Relaxed surfaces of Zr3GeO (Cmcm)

Miller indices refer to the conventional cell with roughly a = 3.5 Å, b = 11.1 Å, c = 8.6 Å. A slab's termination, or an adsorbate's site, needn't be the most stable one. Unless it was free, the lattice is the bulk crystal's, which may come from another functional.

A (130) slab (10 Ge, 10 O and 30 Zr atoms), relaxed in r2SCAN:
50
Lattice="7.6773 0 0 0 8.5525 0 0 0 26.4487" pbc="T T F"
Ge 2.063 6.414 7.371
Zr 7.444 4.799 7.944
Zr 4.742 6.414 7.901
Zr 7.444 8.03 7.944
O 5.151 0.009 8.113
O 5.151 4.267 8.113
Ge 0.682 2.138 8.269
Zr 2.918 0.452 8.447
Zr 2.918 3.824 8.447
Zr 5.614 2.138 8.615
Ge 7.229 6.414 10.074
Zr 2.297 6.414 10.193
Zr 5.062 4.716 10.477
Zr 5.062 8.113 10.477
O 2.748 0.025 10.656
O 2.748 4.251 10.656
Zr 0.47 0.485 10.827
Zr 0.47 3.792 10.827
Zr 3.277 2.138 11.147
Ge 6.003 2.138 11.286
Ge 4.803 6.414 12.619
Zr 7.538 6.414 12.789
Zr 2.61 4.751 12.981
Zr 2.61 8.077 12.981
O 0.314 0 13.224
O 0.314 4.276 13.224
Zr 5.695 0.475 13.467
Zr 5.695 3.801 13.467
Zr 0.767 2.138 13.659
Ge 3.502 2.138 13.829
Ge 2.302 6.414 15.163
Zr 5.028 6.414 15.302
Zr 0.158 4.761 15.621
Zr 0.158 8.068 15.621
O 5.557 4.301 15.793
O 5.557 8.528 15.793
Zr 3.243 0.44 15.972
Zr 3.243 3.837 15.972
Zr 6.008 2.138 16.255
Ge 1.076 2.138 16.375
Zr 2.69 6.414 17.833
Zr 5.387 4.729 18.001
Zr 5.387 8.1 18.001
Ge 7.623 6.414 18.18
O 3.153 4.286 18.335
O 3.153 8.543 18.335
Zr 0.861 0.523 18.505
Zr 3.563 2.138 18.547
Zr 0.861 3.753 18.505
Ge 6.242 2.138 19.078

A (010) slab (12 Ge, 12 O and 36 Zr atoms), relaxed in r2SCAN:
60
Lattice="7.0888 0 0 0 8.5525 0 0 0 31.6155" pbc="T T F"
O 0 4.356 7.768
O 0 8.472 7.768
Zr 7.087 6.414 8.201
Zr 3.546 6.414 8.439
Zr 1.656 0.374 8.975
Zr 5.433 0.374 8.976
Zr 1.656 3.902 8.975
Zr 5.433 3.902 8.976
Ge 3.544 2.138 10.205
Ge 0.001 2.138 10.359
Ge 1.73 6.414 10.352
Ge 5.359 6.414 10.355
Zr 3.544 4.721 11.534
Zr 3.544 8.108 11.534
Zr 0.001 4.69 11.582
Zr 0.001 8.139 11.582
Zr 1.79 2.138 12.396
Zr 5.299 2.138 12.392
O 1.799 0.012 13.047
O 5.29 0.014 13.047
O 1.799 4.264 13.047
O 5.29 4.262 13.047
Zr 1.772 6.414 13.669
Zr 5.317 6.414 13.668
Zr 3.545 0.458 14.547
Zr 3.545 3.818 14.547
Zr 0 0.461 14.552
Zr 0 3.815 14.552
Ge 1.772 2.138 15.848
Ge 0 6.414 15.767
Ge 3.544 6.414 15.763
Ge 5.317 2.138 15.852
Zr 1.773 4.738 17.064
Zr 5.316 4.734 17.069
Zr 1.773 8.091 17.064
Zr 5.316 8.094 17.069
Zr 0 2.138 17.946
Zr 3.544 2.138 17.948
O 3.571 4.29 18.568
O 7.062 4.289 18.568
O 3.571 8.539 18.568
O 7.062 8.54 18.568
Zr 3.562 6.414 19.223
Zr 7.071 6.414 19.22
Zr 1.771 0.413 20.033
Zr 1.771 3.863 20.033
Zr 5.317 0.445 20.081
Zr 5.317 3.831 20.081
Ge 0.042 2.138 21.264
Ge 3.502 2.138 21.26
Ge 1.771 6.414 21.256
Ge 5.317 6.414 21.411
Zr 0.116 4.651 22.64
Zr 3.428 4.651 22.639
Zr 0.116 8.178 22.64
Zr 3.428 8.178 22.639
Zr 5.315 2.138 23.177
Zr 1.774 2.138 23.414
O 1.772 0.08 23.848
O 1.772 4.196 23.848

A (131) slab (10 Ge, 10 O and 30 Zr atoms), relaxed in r2SCAN with the first 19 atoms held:
50
Lattice="7.6773 0 0 2.4545 8.9266 0 0 0 26.5664" pbc="T T F"
Zr 8.452 7.919 11.341
Zr 7.853 1.673 11.437
O 5.536 1.167 11.529
Ge 3.509 7.871 11.501
Zr 3.22 0.662 11.62
Ge 2.341 3.391 11.556
Zr 5.075 3.343 11.717
Zr 7.853 4.892 12.4
O 5.536 5.264 12.754
Zr 3.22 5.637 13.108
Zr 5.998 7.186 13.79
Zr 5.399 0.94 13.887
O 3.082 0.435 13.979
Ge 7.564 2.658 14.006
Ge 8.731 7.138 13.951
Zr 3.22 8.856 14.07
Zr 2.621 2.61 14.167
Zr 5.399 4.16 14.849
O 3.082 4.532 15.204
Zr 4.737 6.352 7.721
O 2.701 6.88 7.969
Zr 8.22 7.116 8.391
Ge 5.893 8.717 8.584
Ge 4.823 3.959 8.921
Zr 3.161 8.721 8.996
O 7.903 1.944 9.081
Zr 2.51 2.401 9.061
Zr 5.662 1.332 9.27
Zr 7.506 4.068 9.382
Zr 2.655 5.571 9.866
O 7.948 6.008 10.323
Zr 5.677 6.425 10.543
Zr 8.479 4.892 15.505
Zr 2.914 0.212 16.341
Zr 3.544 6.427 16.254
Ge 5.093 1.961 16.436
Ge 6.284 6.382 16.388
O 3.07 8.616 16.403
Zr 8.436 8.155 16.478
Zr 7.861 1.934 16.696
Zr 2.944 3.376 17.41
O 8.359 3.869 17.59
Zr 6.054 4.2 17.983
Zr 8.73 5.789 18.476
Zr 2.855 8.323 18.61
Zr 5.14 1.061 18.886
Zr 6.013 7.34 18.883
O 8.301 7.898 18.914
Ge 2.474 1.036 19.03
Ge 3.736 5.644 18.979

A (132) slab (10 Ge, 10 O and 30 Zr atoms), relaxed in r2SCAN:
50
Lattice="7.6773 0 0 -2.7682 9.9648 0 0 0 25.2127" pbc="T T F"
Ge 3.393 1.659 7.577
Zr 0.719 1.561 7.717
Zr 4.526 8.42 7.929
O 0.011 3.666 8.154
Zr 2.254 4.142 8.322
Zr 5.49 3.16 8.365
O 2.442 8.665 8.377
Ge 4.581 5.739 8.595
Zr 0.235 8.957 8.631
Zr -0.411 5.673 9.033
Zr 5.698 0.33 9.683
Ge 0.798 0.139 9.883
Zr 2.357 7.039 9.855
Zr 2.926 1.841 10.37
O 0.016 7.339 10.415
O 5.221 2.402 10.451
Zr -0.126 2.844 10.479
Zr 5.393 7.569 10.773
Ge 2.017 4.517 10.985
Zr 4.749 4.462 11.113
Zr 0.478 8.947 11.869
Ge 3.214 8.841 12.009
Zr -0.149 5.784 12.196
Zr 0.462 0.517 12.599
O 2.768 1.046 12.606
Zr 5.075 1.574 12.613
O 5.223 6.028 12.606
Zr 2.917 6.273 13.017
Ge -0.446 3.215 13.203
Zr 2.29 3.109 13.344
Zr -1.981 7.594 14.1
Ge 0.751 7.539 14.228
Zr 5.052 4.487 14.439
Zr 2.894 9.212 14.734
Zr 2.61 0.25 14.842
O 2.752 4.717 14.798
O -2.453 9.654 14.761
Ge 4.738 1.952 15.329
Zr 0.411 5.018 15.358
Zr -0.162 1.761 15.53
Zr 3.179 6.383 16.179
Zr 2.534 3.1 16.581
Ge 5.865 6.317 16.618
O 0.326 3.392 16.836
Zr 4.956 8.896 16.848
Zr 0.515 7.914 16.89
O 2.757 8.39 17.059
Zr 5.919 3.636 17.283
Zr 4.817 0.53 17.496
Ge 2.144 0.432 17.635
